Relaxed structures from a DFT study of C on B's site beside an adatom of H in free-standing monolayer h-BN

They can include metastable forms and reference structures, such as a clean host or a free molecule. Learned potentials proposed many of the starting structures, and made any amorphous part.

A slab (B80CHN81, charge -1, net moment 1 μB), relaxed in HSE06:
163
Lattice="22.4557 0 0 -11.2278 19.4472 0 0 0 16" pbc="T T F"
N -1.247 7.918 7.139
N 1.247 7.918 7.139
B -2.494 8.64 7.139
B 0 8.64 7.132
B 2.494 8.64 7.14
N -4.99 10.083 7.147
N -2.495 10.082 7.129
N 0 10.081 7.123
N 2.495 10.082 7.13
N 4.991 10.083 7.149
B -3.743 10.804 7.135
B -1.248 10.803 7.123
B 1.248 10.803 7.123
B 3.743 10.804 7.137
N -3.744 12.245 7.13
N -1.248 12.244 7.118
N 1.248 12.244 7.119
N 3.744 12.245 7.132
B -4.992 12.967 7.14
B -2.496 12.965 7.123
B 0 12.965 7.118
B 2.496 12.965 7.125
B 4.992 12.967 7.143
N -4.994 14.408 7.14
N -2.497 14.406 7.124
N 0 14.406 7.119
N 2.497 14.406 7.125
N 4.994 14.408 7.143
B -3.746 15.127 7.134
B -1.248 15.126 7.124
B 1.249 15.126 7.125
B 3.746 15.127 7.136
N -3.747 16.568 7.141
N -1.249 16.567 7.132
N 1.249 16.567 7.132
N 3.747 16.568 7.143
B -2.498 17.287 7.142
B 0 17.287 7.137
B 2.498 17.287 7.143
N 0 18.727 7.149
B 4.977 0 7.208
B 7.479 0 7.172
B 9.978 0 7.158
B 12.477 0 7.158
B 14.977 0 7.174
B 17.479 0 7.211
N 4.985 1.439 7.234
N 7.482 1.44 7.186
N 9.979 1.44 7.17
N 12.477 1.44 7.17
N 14.974 1.44 7.188
N 17.471 1.439 7.238
B 6.234 2.159 7.209
B 8.731 2.16 7.181
B 11.228 2.16 7.174
B 13.725 2.16 7.182
B 16.222 2.159 7.212
N -1.241 3.583 7.218
N 1.241 3.583 7.217
N 3.739 3.598 7.233
N 6.235 3.6 7.208
N 8.731 3.6 7.188
N 11.228 3.601 7.182
N 13.724 3.6 7.189
N 16.221 3.6 7.21
N 18.717 3.598 7.236
B -2.489 4.31 7.208
B 0 4.311 7.196
B 2.489 4.31 7.206
B 4.987 4.319 7.208
B 7.483 4.32 7.194
B 9.98 4.321 7.186
B 12.476 4.321 7.186
B 14.973 4.32 7.195
B 17.469 4.319 7.21
N -2.491 5.753 7.174
N 0 5.753 7.163
N 2.492 5.753 7.173
N 4.988 5.759 7.185
N 7.484 5.761 7.188
N 9.98 5.762 7.187
N 12.476 5.762 7.187
N 14.972 5.761 7.188
N 17.468 5.759 7.186
B -3.739 6.477 7.171
B -1.246 6.476 7.157
B 1.246 6.476 7.156
B 3.739 6.477 7.17
B 6.236 6.481 7.18
B 8.732 6.482 7.186
B 11.228 6.482 7.187
B 13.724 6.482 7.185
B 16.22 6.481 7.181
N -3.741 7.919 7.153
N 3.741 7.919 7.153
N 6.237 7.922 7.17
N 8.732 7.923 7.182
N 11.228 7.923 7.188
N 13.723 7.923 7.181
N 16.219 7.922 7.169
B -4.989 8.642 7.156
B 4.989 8.642 7.157
B 7.485 8.643 7.174
B 9.98 8.644 7.186
B 12.476 8.644 7.186
B 14.971 8.643 7.173
N 7.486 10.085 7.171
N 9.98 10.085 7.189
N 12.475 10.085 7.188
N 14.97 10.085 7.169
B -6.238 10.806 7.156
B 6.238 10.806 7.159
B 8.733 10.806 7.183
B 11.228 10.806 7.196
B 13.723 10.806 7.181
N -6.24 12.248 7.154
N 6.24 12.248 7.157
N 8.734 12.248 7.189
N 11.228 12.247 7.21
N 13.722 12.248 7.186
B -7.488 12.97 7.171
B 7.488 12.97 7.175
B 9.981 12.969 7.212
B 12.475 12.969 7.211
N -7.491 14.413 7.175
N 7.491 14.413 7.178
N 9.982 14.41 7.238
N 12.474 14.41 7.236
B -8.739 15.137 7.209
B -6.242 15.13 7.158
B 6.243 15.13 7.162
B 8.739 15.137 7.212
N -8.745 16.581 7.22
N -6.245 16.57 7.165
N 6.245 16.57 7.168
N 8.745 16.581 7.222
B -7.494 17.292 7.198
B -4.996 17.288 7.159
B 4.996 17.288 7.161
B 7.495 17.292 7.202
N -7.504 18.73 7.219
N -5 18.728 7.175
N -2.499 18.727 7.155
N 2.499 18.727 7.156
N 5 18.728 7.178
N 7.504 18.73 7.222
B 2.473 0.003 7.309
B 19.983 0.003 7.311
N 2.493 1.439 7.343
N 19.963 1.439 7.346
B 1.239 2.14 7.308
B 21.217 2.14 7.309
B 3.738 2.158 7.272
B 18.717 2.158 7.275
B 11.228 15.13 7.275
N 11.228 16.568 7.346
B 9.994 17.304 7.312
B 12.462 17.304 7.31
N 0 1.408 7.367
N -10.009 18.743 7.367
N 10.009 18.743 7.369
C 0 0 7.78
H 0.001 0.001 8.882

A slab (B80CHN81, charge +2), relaxed in rev-vdW-DF2:
163
Lattice="22.5838 0 0 -11.2919 19.5581 0 0 0 16" pbc="T T F"
B 5.03 0.009 7.238
B 7.533 0.005 7.209
B 10.038 0.003 7.205
B 12.543 0.003 7.223
N 5.022 1.452 7.229
N 7.53 1.451 7.203
N 10.038 1.45 7.199
N 12.547 1.45 7.211
N 15.055 1.451 7.239
B 3.796 2.192 7.247
B 6.289 2.181 7.212
B 8.789 2.178 7.198
B 11.292 2.177 7.2
B 13.794 2.178 7.217
B 16.294 2.182 7.248
N 3.769 3.623 7.24
N 6.277 3.624 7.211
N 8.785 3.623 7.198
N 11.293 3.623 7.197
N 13.801 3.623 7.207
N 16.309 3.623 7.229
B 10.041 4.349 7.197
B 12.544 4.349 7.2
B 5.034 4.356 7.224
B 7.537 4.352 7.205
B 15.048 4.352 7.213
B 17.552 4.355 7.239
N 5.022 5.795 7.228
N 7.531 5.796 7.212
N 10.039 5.796 7.203
N 12.547 5.796 7.201
N 15.055 5.795 7.209
N 17.565 5.793 7.23
B 3.771 6.522 7.241
B 6.281 6.523 7.224
B 8.787 6.52 7.212
B 11.293 6.52 7.205
B 13.798 6.521 7.205
B 16.305 6.523 7.217
B 18.816 6.519 7.24
N -3.763 7.962 7.233
N 3.765 7.964 7.247
N 6.275 7.968 7.236
N 8.784 7.968 7.225
N 11.293 7.968 7.214
N 13.801 7.968 7.21
N 16.31 7.967 7.217
B -5.021 8.692 7.224
B -2.511 8.691 7.24
B 5.022 8.692 7.248
B 7.531 8.69 7.239
B 10.039 8.688 7.226
B 12.546 8.689 7.216
B 15.054 8.691 7.215
N -5.02 10.14 7.224
N -2.51 10.137 7.235
N 0 10.136 7.248
N 10.038 10.14 7.243
N 12.547 10.14 7.228
N 15.055 10.141 7.221
B -3.765 10.865 7.228
B -1.255 10.864 7.24
B 11.292 10.856 7.244
B 13.801 10.859 7.23
B 16.309 10.864 7.224
N -6.278 12.318 7.231
N -3.768 12.316 7.227
N -1.256 12.313 7.237
N 13.8 12.315 7.244
B -5.021 13.038 7.23
B -2.511 13.039 7.23
B -0.001 13.038 7.245
B 15.054 13.036 7.243
N -5.027 14.493 7.234
N -2.514 14.49 7.226
N 0 14.489 7.241
B -6.275 15.212 7.25
B -3.765 15.213 7.226
B -1.256 15.213 7.229
N -3.771 16.665 7.222
N -1.257 16.663 7.221
N 1.256 16.663 7.247
B -5.017 17.389 7.231
B -2.509 17.388 7.215
B -0.001 17.387 7.227
N -5.026 18.839 7.224
N -2.512 18.836 7.207
N 0 18.836 7.216
N 2.512 18.836 7.248
B 2.54 0.031 7.302
B 15.047 0.005 7.261
B 17.545 0.011 7.324
N 2.518 1.454 7.284
N 17.564 1.451 7.286
B 1.297 2.184 7.307
B 18.79 2.193 7.294
N -1.245 3.591 7.321
N 1.254 3.602 7.284
N 18.819 3.621 7.266
B 0.006 4.348 7.294
B 20.068 4.347 7.282
B 2.523 4.351 7.256
N -2.506 5.781 7.261
N 0.002 5.778 7.273
N 2.51 5.786 7.251
B -1.255 6.518 7.263
B 1.26 6.519 7.259
N -1.254 7.958 7.251
N 1.255 7.959 7.254
B 0.001 8.691 7.251
B 2.512 8.691 7.253
N 2.51 10.138 7.258
N 5.02 10.14 7.262
N 7.529 10.14 7.258
B 1.255 10.864 7.254
B 3.765 10.863 7.266
B 6.274 10.861 7.27
B 8.783 10.856 7.262
N 1.255 12.313 7.256
N 3.767 12.314 7.279
N 6.276 12.315 7.292
N 8.784 12.312 7.287
N 11.292 12.312 7.263
B 2.509 13.037 7.27
B 5.019 13.035 7.295
B 7.528 13.028 7.304
B 10.037 13.02 7.289
B 12.548 13.023 7.262
N -7.539 14.497 7.26
N 2.513 14.489 7.274
N 5.025 14.491 7.314
N 7.534 14.49 7.336
N 10.038 14.485 7.322
N 12.545 14.487 7.286
B 1.254 15.212 7.254
B 3.762 15.211 7.296
B 6.271 15.205 7.34
B 11.294 15.176 7.32
B 13.798 15.206 7.288
N -8.804 16.685 7.321
N -6.287 16.67 7.254
N 3.77 16.664 7.295
B -7.523 17.389 7.283
B 2.506 17.387 7.263
B 5.012 17.387 7.321
N -7.545 18.843 7.272
N 5.024 18.837 7.302
B 20.013 0.047 7.446
N 0.015 1.379 7.393
N 20.071 1.451 7.363
B 21.308 2.176 7.369
B 8.782 15.189 7.355
N 6.284 16.667 7.362
N 8.795 16.671 7.421
N 11.292 16.656 7.38
B 7.516 17.378 7.405
B 12.538 17.365 7.374
N 7.543 18.84 7.404
N -10.09 18.882 7.392
C 0.076 0.044 7.47
B 10.047 17.308 7.459
N 10.098 18.87 7.761
H 10.071 18.862 8.803

A slab (B80CHN81, charge +1, net moment 1 μB), relaxed in rev-vdW-DF2:
163
Lattice="22.5838 0 0 -11.2919 19.5581 0 0 0 16" pbc="T T F"
H 10.007 17.386 7.1
B 10.058 17.383 8.411
N 8.783 16.667 8.702
N 11.308 16.65 8.702
N 10.107 18.893 8.728
B 2.501 0.019 8.801
B 5.012 0.004 8.844
B 17.575 0.004 8.811
B 20.088 0.024 8.778
C 22.578 0.006 8.769
N 0.002 1.384 8.824
N 2.508 1.449 8.826
N 5.015 1.449 8.848
N 17.571 1.449 8.839
N 20.077 1.452 8.832
B 1.269 2.163 8.839
B 3.776 2.18 8.846
B 18.809 2.182 8.848
B 21.318 2.164 8.84
N 8.784 12.316 8.832
N 11.292 12.316 8.84
B 7.527 13.037 8.833
B 10.038 13.033 8.81
B 12.55 13.033 8.848
N 5.023 14.491 8.848
N 7.532 14.491 8.807
N 10.039 14.492 8.756
N 12.549 14.487 8.825
B -8.786 15.215 8.839
B 6.274 15.211 8.82
B 8.781 15.21 8.751
B 11.301 15.2 8.761
N -8.798 16.68 8.826
N 6.281 16.666 8.81
B -7.533 17.39 8.839
B 5.019 17.387 8.834
B 7.527 17.386 8.755
B 12.531 17.377 8.76
N -7.556 18.841 8.823
N 5.033 18.837 8.83
N 7.56 18.839 8.765
N -10.101 18.872 8.755
B 7.525 0.002 8.869
B 10.036 0.001 8.879
B 12.548 0.001 8.874
B 15.059 0.002 8.852
N 7.526 1.45 8.87
N 10.037 1.449 8.881
N 12.548 1.449 8.877
N 15.06 1.449 8.861
B 6.278 2.176 8.864
B 8.784 2.175 8.878
B 11.292 2.174 8.882
B 13.801 2.174 8.874
B 16.308 2.176 8.859
N -1.246 3.599 8.863
N 1.248 3.598 8.861
N 3.763 3.619 8.862
N 6.273 3.621 8.872
N 8.783 3.622 8.883
N 11.293 3.622 8.887
N 13.803 3.622 8.883
N 16.313 3.621 8.875
N 18.822 3.62 8.869
B -2.508 4.341 8.873
B 0.001 4.341 8.869
B 2.51 4.34 8.867
B 5.023 4.349 8.872
B 7.531 4.348 8.881
B 10.039 4.347 8.887
B 12.546 4.347 8.888
B 15.054 4.348 8.884
B 17.561 4.35 8.878
N -2.506 5.784 8.885
N 0.001 5.782 8.881
N 2.507 5.784 8.879
N 5.018 5.793 8.881
N 7.528 5.795 8.885
N 10.038 5.795 8.89
N 12.547 5.795 8.893
N 15.057 5.794 8.892
N 17.566 5.793 8.889
B -3.763 6.517 8.891
B -1.254 6.515 8.887
B 1.255 6.515 8.884
B 3.764 6.516 8.882
B 6.275 6.52 8.884
B 8.784 6.519 8.887
B 11.292 6.519 8.891
B 13.801 6.519 8.894
B 16.309 6.52 8.894
N -3.763 7.964 8.897
N -1.254 7.961 8.894
N 1.254 7.961 8.89
N 3.763 7.963 8.887
N 6.273 7.967 8.885
N 8.783 7.968 8.884
N 11.292 7.968 8.888
N 13.802 7.968 8.895
N 16.311 7.967 8.898
B -5.018 8.692 8.899
B -2.509 8.69 8.898
B 0 8.69 8.894
B 2.509 8.69 8.889
B 5.019 8.69 8.884
B 7.529 8.691 8.881
B 10.038 8.691 8.881
B 12.547 8.691 8.889
B 15.056 8.692 8.896
N -5.019 10.141 8.9
N -2.51 10.139 8.9
N 0 10.138 8.896
N 2.51 10.138 8.89
N 5.019 10.14 8.881
N 7.529 10.141 8.871
N 10.038 10.142 8.867
N 12.547 10.142 8.881
N 15.056 10.142 8.894
B -6.274 10.866 8.895
B -3.764 10.865 8.9
B -1.255 10.865 8.898
B 1.255 10.864 8.892
B 3.764 10.864 8.883
B 6.273 10.864 8.87
B 8.783 10.862 8.857
B 11.293 10.862 8.863
B 13.802 10.863 8.883
N -6.276 12.318 8.89
N -3.766 12.316 8.897
N -1.256 12.314 8.897
N 1.255 12.314 8.89
N 3.766 12.315 8.877
N 6.275 12.315 8.857
N 13.801 12.315 8.873
B -7.529 13.04 8.877
B -5.02 13.04 8.892
B -2.51 13.04 8.896
B -0.001 13.039 8.893
B 2.509 13.039 8.881
B 5.019 13.037 8.861
N -7.535 14.496 8.866
N -5.025 14.492 8.885
N -2.513 14.49 8.892
N 0 14.489 8.889
N 2.512 14.49 8.876
B -6.276 15.215 8.872
B -3.766 15.214 8.886
B -1.256 15.213 8.889
B 1.254 15.213 8.881
B 3.764 15.214 8.86
N -6.285 16.669 8.862
N -3.771 16.665 8.878
N -1.257 16.663 8.884
N 1.256 16.663 8.877
N 3.769 16.664 8.856
B -5.022 17.388 8.867
B -2.512 17.387 8.88
B -0.001 17.387 8.88
B 2.51 17.387 8.866
N -5.031 18.838 8.86
N -2.514 18.836 8.877
N 0 18.835 8.879
N 2.515 18.836 8.865

A slab (B80CHN81), relaxed in rev-vdW-DF2:
163
Lattice="22.5838 0 0 -11.2919 19.5581 0 0 0 16" pbc="T T F"
B 12.548 0 7.145
N 10.036 1.448 7.131
N 12.548 1.448 7.128
N 15.059 1.448 7.145
B 8.781 2.172 7.133
B 11.292 2.172 7.121
B 13.803 2.172 7.129
N 8.781 3.621 7.119
N 11.292 3.621 7.108
N 13.803 3.621 7.119
B 7.526 4.345 7.129
B 10.037 4.346 7.109
B 12.547 4.346 7.11
B 15.058 4.345 7.134
N 7.527 5.794 7.119
N 10.037 5.795 7.106
N 12.547 5.795 7.108
N 15.057 5.794 7.129
B 6.271 6.518 7.132
B 8.782 6.519 7.109
B 11.292 6.519 7.107
B 13.802 6.519 7.117
B 16.312 6.518 7.148
N 6.272 7.967 7.131
N 8.782 7.968 7.108
N 11.292 7.969 7.108
N 13.802 7.968 7.12
B 7.527 8.693 7.121
B 10.037 8.693 7.11
B 12.547 8.693 7.117
B 15.057 8.693 7.14
N 7.528 10.142 7.128
N 10.037 10.143 7.119
N 12.547 10.143 7.128
B 6.274 10.867 7.146
B 8.783 10.868 7.128
B 11.292 10.868 7.132
B 13.801 10.868 7.146
N 8.784 12.318 7.144
B 5.006 0 7.209
B 7.522 0 7.168
B 10.036 0 7.15
B 15.062 0 7.154
B 17.578 0 7.188
N 5.014 1.448 7.217
N 7.525 1.448 7.154
N 17.57 1.448 7.205
B 6.269 2.172 7.174
B 16.314 2.172 7.168
N -1.248 3.605 7.229
N 1.248 3.604 7.227
N 3.761 3.618 7.216
N 6.271 3.62 7.157
N 16.313 3.621 7.16
N 18.823 3.618 7.22
B -2.503 4.336 7.214
B 0 4.336 7.215
B 2.503 4.335 7.208
B 5.015 4.344 7.174
B 17.568 4.344 7.181
N -2.506 5.787 7.196
N 0 5.787 7.197
N 2.506 5.786 7.185
N 5.017 5.792 7.153
N 17.567 5.793 7.168
B -3.761 6.515 7.182
B -1.253 6.514 7.195
B 1.253 6.514 7.189
B 3.761 6.514 7.168
N -3.763 7.965 7.182
N -1.254 7.964 7.191
N 1.254 7.964 7.185
N 3.763 7.965 7.165
N 16.311 7.967 7.152
B -5.017 8.691 7.17
B -2.508 8.69 7.186
B 0 8.689 7.186
B 2.509 8.69 7.176
B 5.017 8.691 7.15
N -5.019 10.141 7.176
N -2.509 10.14 7.183
N 0 10.139 7.178
N 2.509 10.14 7.177
N 5.019 10.141 7.156
N 15.056 10.142 7.151
B -6.274 10.867 7.169
B -3.764 10.865 7.182
B -1.255 10.865 7.176
B 1.255 10.865 7.175
B 3.764 10.865 7.169
N -6.276 12.317 7.18
N -3.765 12.315 7.182
N -1.255 12.314 7.17
N 1.255 12.314 7.171
N 3.766 12.315 7.173
N 6.276 12.317 7.154
N 11.292 12.317 7.158
N 13.8 12.317 7.165
B -7.531 13.044 7.18
B -5.02 13.041 7.185
B -2.51 13.039 7.176
B 0 13.039 7.169
B 2.51 13.039 7.174
B 5.021 13.041 7.166
B 7.531 13.044 7.154
B 10.038 13.043 7.166
B 12.546 13.043 7.178
N -7.533 14.495 7.193
N -5.022 14.49 7.189
N -2.511 14.488 7.177
N 0 14.488 7.17
N 2.511 14.489 7.175
N 5.022 14.49 7.168
N 7.534 14.495 7.164
N 10.039 14.492 7.203
N 12.545 14.492 7.217
B -8.789 15.222 7.211
B -6.277 15.216 7.193
B -3.766 15.213 7.185
B -1.255 15.212 7.174
B 1.256 15.213 7.173
B 3.767 15.214 7.171
B 6.278 15.216 7.165
B 8.789 15.223 7.187
N -8.794 16.675 7.228
N -6.28 16.665 7.197
N -3.768 16.662 7.185
N -1.256 16.662 7.176
N 1.256 16.662 7.172
N 3.768 16.662 7.167
N 6.281 16.665 7.167
N 8.795 16.675 7.203
B -7.536 17.39 7.216
B -5.024 17.387 7.189
B -2.512 17.386 7.176
B 0 17.385 7.168
B 2.512 17.386 7.165
B 5.025 17.387 7.165
B 7.537 17.39 7.187
N -7.546 18.837 7.229
N -5.028 18.835 7.186
N -2.513 18.834 7.165
N 0 18.834 7.155
N 2.513 18.834 7.154
N 5.028 18.835 7.164
N 7.547 18.837 7.203
B 2.488 0.003 7.312
B 20.096 0.003 7.296
N 2.508 1.448 7.343
N 20.076 1.448 7.335
B 1.247 2.153 7.311
B 3.76 2.171 7.26
B 18.824 2.171 7.255
B 21.337 2.153 7.309
B 11.292 15.216 7.252
N 11.292 16.662 7.333
B 10.051 17.402 7.295
B 12.533 17.401 7.308
N 0 1.418 7.366
N -10.064 18.849 7.367
N 10.064 18.849 7.355
C 22.582 -0.001 7.78
H 11.284 19.555 8.894

A slab (B80CHN81, charge -1, net moment 1 μB), relaxed in rev-vdW-DF2:
163
Lattice="22.5838 0 0 -11.2919 19.5581 0 0 0 16" pbc="T T F"
H 10.065 17.47 6.945
B 10.055 17.402 8.189
N 8.777 16.664 8.647
C 22.57 0.003 8.699
N 10.039 14.49 8.734
B 8.786 15.243 8.745
N 11.307 16.654 8.669
N 10.082 18.881 8.726
B 10.038 13.058 8.829
B 11.293 15.236 8.767
B 7.554 17.375 8.775
B 12.509 17.383 8.816
N 7.55 18.834 8.795
N -10.084 18.861 8.799
B 8.825 19.553 8.831
N 0.002 1.407 8.864
N 2.507 1.449 8.872
N 5.014 1.447 8.93
N 17.572 1.446 8.934
N 20.077 1.454 8.923
B 1.246 2.153 8.907
B 3.755 2.168 8.908
B 18.831 2.166 8.948
B 21.333 2.152 8.932
N 3.76 3.62 8.939
N 6.271 3.62 8.95
B 10.038 8.698 8.947
N 7.528 10.143 8.94
N 10.038 10.144 8.924
B 8.783 10.876 8.912
B 11.292 10.876 8.928
N 6.273 12.316 8.941
N 8.783 12.318 8.872
N 11.293 12.318 8.892
B 7.532 13.051 8.893
B 12.544 13.051 8.931
N 7.529 14.492 8.865
N 12.548 14.491 8.91
B 6.281 15.216 8.902
B 13.79 15.225 8.948
N -8.793 16.675 8.932
N 6.277 16.66 8.889
B 5.033 17.382 8.927
N -7.551 18.834 8.922
N 5.03 18.832 8.915
B 6.303 19.548 8.878
B -8.816 19.556 8.874
B -6.294 19.554 8.942
N 7.524 1.447 8.966
N 10.037 1.447 8.982
N 12.549 1.447 8.98
N 15.061 1.446 8.96
B 6.266 2.169 8.95
B 8.78 2.17 8.971
B 11.294 2.17 8.98
B 13.808 2.169 8.975
B 16.323 2.166 8.963
N -1.245 3.609 8.976
N 1.247 3.608 8.952
N 8.782 3.621 8.966
N 11.293 3.621 8.977
N 13.804 3.62 8.985
N 16.315 3.62 8.989
N 18.824 3.622 8.992
B -2.502 4.335 8.999
B -0.001 4.338 8.976
B 2.501 4.335 8.956
B 5.013 4.343 8.953
B 7.524 4.344 8.958
B 10.037 4.345 8.97
B 12.55 4.345 8.983
B 15.062 4.343 8.993
B 17.572 4.342 9.003
N -2.505 5.789 9.022
N 0 5.791 9.005
N 2.505 5.789 8.981
N 5.016 5.794 8.965
N 7.527 5.795 8.96
N 10.037 5.795 8.966
N 12.548 5.795 8.984
N 15.058 5.794 9.006
N 17.568 5.794 9.022
B -3.76 6.514 9.03
B -1.253 6.515 9.024
B 1.253 6.515 9.003
B 3.76 6.515 8.979
B 6.271 6.519 8.963
B 8.782 6.521 8.96
B 11.293 6.521 8.972
B 13.804 6.52 8.997
B 16.314 6.518 9.02
N -3.762 7.966 9.043
N -1.254 7.966 9.038
N 1.254 7.966 9.017
N 3.762 7.966 8.99
N 6.272 7.968 8.965
N 8.782 7.969 8.951
N 11.293 7.969 8.965
N 13.802 7.969 8.999
N 16.312 7.968 9.029
B -5.017 8.692 9.041
B -2.508 8.691 9.046
B 0 8.69 9.032
B 2.508 8.691 9.007
B 5.017 8.693 8.978
B 7.528 8.696 8.952
B 12.547 8.697 8.978
B 15.057 8.695 9.016
N -5.018 10.142 9.047
N 0 10.14 9.041
N 2.508 10.14 9.014
N 5.018 10.141 8.978
N 12.547 10.144 8.968
N 15.056 10.143 9.018
B -6.274 10.869 9.035
B -1.255 10.865 9.05
B 1.255 10.865 9.03
B 3.764 10.867 8.996
B 6.274 10.871 8.953
B 13.8 10.872 8.991
N -6.274 12.317 9.036
N 1.254 12.314 9.031
N 3.763 12.314 8.995
N 13.801 12.318 8.985
B -7.532 13.047 9.01
B -5.021 13.041 9.045
B 0 13.039 9.04
B 2.511 13.039 9.012
B 5.021 13.042 8.964
N -7.531 14.494 9.002
N -5.021 14.489 9.039
N -2.511 14.488 9.046
N -0.001 14.487 9.035
N 2.509 14.487 9.007
N 5.018 14.487 8.955
B -6.28 15.216 9.017
B -3.768 15.213 9.037
B -1.256 15.212 9.036
B 1.257 15.212 9.017
B 3.769 15.212 8.978
N -6.28 16.663 8.999
N -3.768 16.661 9.022
N -1.256 16.661 9.023
N 1.256 16.66 9.007
N 3.767 16.66 8.969
B -7.545 17.385 8.953
B -5.029 17.384 9.001
B -2.513 17.384 9.015
B 0.001 17.384 9.01
B 2.516 17.383 8.984
N -5.03 18.833 8.977
N -2.514 18.833 8.998
N 0.001 18.833 8.997
N 2.515 18.832 8.975
B -3.774 19.555 8.98
B -1.256 19.556 8.993
B 1.26 19.555 8.985
B 3.779 19.553 8.95
N -2.509 10.141 9.054
B -3.764 10.866 9.053
N -3.764 12.315 9.055
N -1.255 12.314 9.051
B -2.511 13.039 9.052
